Relaxed surfaces of InAl2As3 (Cc)

Miller indices refer to the conventional cell with roughly a = 7.2 Å, b = 12.5 Å, c = 7.2 Å, beta = 109.4°. A slab's termination, or an adsorbate's site, needn't be the most stable one. Unless it was free, the lattice is the bulk crystal's, which may come from another functional.

A (010) slab (8 Al, 12 As and 4 In atoms), relaxed in r2SCAN+rVV10:
24
Lattice="7.0229 0 0 -2.3219 6.6317 0 0 0 24.5228" pbc="T T F"
As 5.895 0.671 6.867
As 1.359 4.154 6.923
In -0.924 3.144 7.595
Al 1.461 6.447 7.613
Al 6.918 0.064 9.019
As 2.2 0.931 9.056
Al 2.253 3.4 9.082
As 4.542 4.264 9.348
As 5.864 0.958 11.067
In 3.418 0.064 11.247
As 1.105 4.072 11.181
Al 5.774 3.383 11.298
Al 2.263 3.383 13.224
In 6.929 0.064 13.276
As 4.616 4.072 13.342
As 2.353 0.958 13.456
As 1.031 4.264 15.174
Al 5.765 3.4 15.44
Al 3.407 0.064 15.504
As 5.712 0.931 15.466
In 2.587 3.144 16.928
Al -2.051 6.447 16.91
As 4.87 4.154 17.6
As 2.383 0.671 17.656

A (101) slab (24 Al, 36 As and 12 In atoms), relaxed in r2SCAN+rVV10 with the first 24 atoms held:
72
Lattice="11.4588 0 0 0 12.1881 0 0 0 24.709" pbc="T T F"
As 4.346 1.003 11.234
As 10.075 5.091 11.234
Al 5.723 3.005 11.34
Al 11.453 3.089 11.34
In 5.722 7.148 11.334
Al 11.449 7.102 11.339
As 9.941 9.013 11.343
As 4.211 9.27 11.343
In 11.451 11.135 11.334
Al 5.72 11.181 11.339
As 10.039 1.126 11.442
As 4.31 4.968 11.442
As 1.48 7.097 13.267
As 7.209 11.185 13.267
Al 8.583 1.008 13.371
In 2.856 1.054 13.366
As 7.075 2.918 13.375
As 1.346 3.176 13.375
In 8.585 5.04 13.366
Al 2.854 5.087 13.371
Al 2.858 9.099 13.372
Al 8.587 9.183 13.372
As 7.173 7.22 13.475
As 1.444 11.062 13.475
As 9.965 1.001 6.879
As 4.235 5.093 6.879
As 4.075 1.172 7.008
As 9.804 4.922 7.008
As 4.044 8.984 7.037
As 9.773 9.298 7.037
In 11.037 7.119 7.623
In 5.307 11.163 7.623
Al 11.062 2.979 7.684
Al 5.332 3.115 7.684
Al 5.363 7.068 7.668
Al 11.092 11.214 7.668
Al 2.917 1.027 9.18
In 8.659 1.04 9.188
In 2.929 5.054 9.188
Al 8.646 5.067 9.18
As 7.255 7.099 9.171
Al 8.644 9.124 9.218
Al 2.915 9.158 9.218
As 1.526 11.184 9.171
As 1.382 2.938 9.32
As 7.112 3.156 9.32
As 1.466 7.206 9.391
As 7.195 11.076 9.391
As 10.103 1.001 15.309
As 4.374 5.093 15.309
As 4.243 9.019 15.398
As 9.972 9.263 15.398
As 4.337 1.113 15.55
Al 0.044 3.004 15.495
Al 5.774 3.09 15.495
As 10.066 4.981 15.55
Al 5.77 7.101 15.506
In 0.071 7.154 15.535
In 5.8 11.129 15.535
Al 0.04 11.181 15.506
Al 2.426 0.99 17.001
Al 8.155 5.104 17.001
Al 2.458 9.148 17.027
Al 8.188 9.134 17.027
In 8.238 1.014 17.124
In 2.509 5.08 17.124
As 7.004 7.121 17.631
As 1.275 11.161 17.631
As 1.174 2.921 17.681
As 6.904 3.173 17.681
As 1.295 7.239 17.901
As 7.024 11.044 17.901

A (33-1) slab (24 Al, 36 As and 12 In atoms), relaxed in r2SCAN+rVV10 with the first 24 atoms held:
72
Lattice="7.0342 0 0 -0.0322 19.8851 0 0 0 24.7057" pbc="T T F"
As 5.497 4.208 11.228
Al 3.226 3.339 11.344
Al 5.535 6.65 11.33
As 0.806 7.384 11.257
In 0.842 9.97 11.333
Al 0.9 0.025 11.353
As 3.171 0.905 11.435
As 3.337 10.699 11.368
In 3.247 13.285 11.371
As 5.704 14.151 11.357
Al 5.591 16.593 11.371
As 0.822 17.476 11.448
As 6.681 0.762 13.286
As 4.306 17.47 13.257
Al 4.375 0.028 13.359
In 6.717 3.348 13.363
As 2.178 4.076 13.397
In 2.088 6.662 13.4
As 4.545 7.528 13.386
Al 4.432 9.97 13.401
Al 6.743 13.288 13.382
Al 2.034 16.602 13.374
As 6.698 10.854 13.477
As 1.98 14.168 13.464
As 3.264 0.612 6.854
As 0.852 17.399 6.889
As 5.859 3.947 6.976
As 1.173 7.486 7.047
As 3.356 10.715 7.1
As 5.654 14.02 7.068
In 3.501 3.074 7.614
Al 1.112 19.674 7.648
In 5.925 6.437 7.665
Al 1.238 9.787 7.749
Al 3.558 13.029 7.723
Al 5.866 16.344 7.672
In 4.366 0.054 9.211
Al 6.736 3.385 9.214
Al 2.028 6.699 9.218
Al 4.348 9.984 9.224
As 6.642 10.853 9.181
Al 6.652 13.306 9.201
As 1.949 14.023 9.195
In 1.939 16.629 9.188
As 6.85 0.922 9.327
As 4.452 17.337 9.334
As 1.998 4.239 9.397
As 4.322 7.539 9.392
As 3.122 10.858 15.305
As 5.482 14.059 15.331
As 3.354 0.915 15.413
In 0.87 0.083 15.544
Al 3.217 3.361 15.516
As 5.503 4.242 15.514
Al 5.514 6.689 15.525
As 0.787 7.548 15.53
Al 0.827 10.011 15.533
Al 3.164 13.323 15.488
In 5.488 16.665 15.503
As 0.976 17.363 15.452
Al 7.019 3.129 17.018
Al 2.326 6.373 16.968
In 4.667 9.738 17.074
In 0.076 13.083 17.103
Al 2.477 16.391 17.067
Al 4.709 19.75 17.086
As 2.125 4.057 17.601
As 4.452 7.236 17.678
As 2.395 14.069 17.71
As 6.805 0.867 17.826
As 7.008 10.596 17.778
As 4.492 17.464 17.834

A (010) slab (12 Al, 18 As and 6 In atoms), relaxed in r2SCAN+rVV10 with the first 12 atoms held:
36
Lattice="7.0229 0 0 -2.3219 6.6317 0 0 0 30.6169" pbc="T T F"
In 7.019 0 13.315
Al 2.348 3.321 13.269
As 4.678 4.031 13.264
As 2.419 0.906 13.388
As 1.12 4.198 15.18
Al -1.16 3.32 15.267
Al 3.512 0.004 15.35
As 5.793 0.882 15.437
As 4.769 4.222 17.229
Al 7.02 0.005 17.348
In 2.347 3.316 17.302
As 2.328 0.715 17.353
As 5.993 0.603 6.853
As 1.45 4.092 6.921
In -0.839 3.079 7.564
Al 1.55 6.393 7.587
Al 7.005 0.008 9.014
As 2.288 0.873 9.028
Al 2.336 3.342 9.086
As 4.629 4.204 9.312
As 5.964 0.888 11.076
Al -1.156 3.317 11.247
As 1.199 4.006 11.197
In 1.194 6.628 11.199
Al 3.516 0.001 19.37
As 5.871 0.69 19.42
In -1.157 3.312 19.418
As 1.291 4.204 19.541
As 2.279 0.888 21.305
Al 7.008 0.026 21.53
Al 2.332 3.324 21.602
As 4.639 4.189 21.589
Al -0.8 3.077 23.03
In 1.512 6.395 23.053
As 6.122 0.776 23.696
As 1.321 3.918 23.764
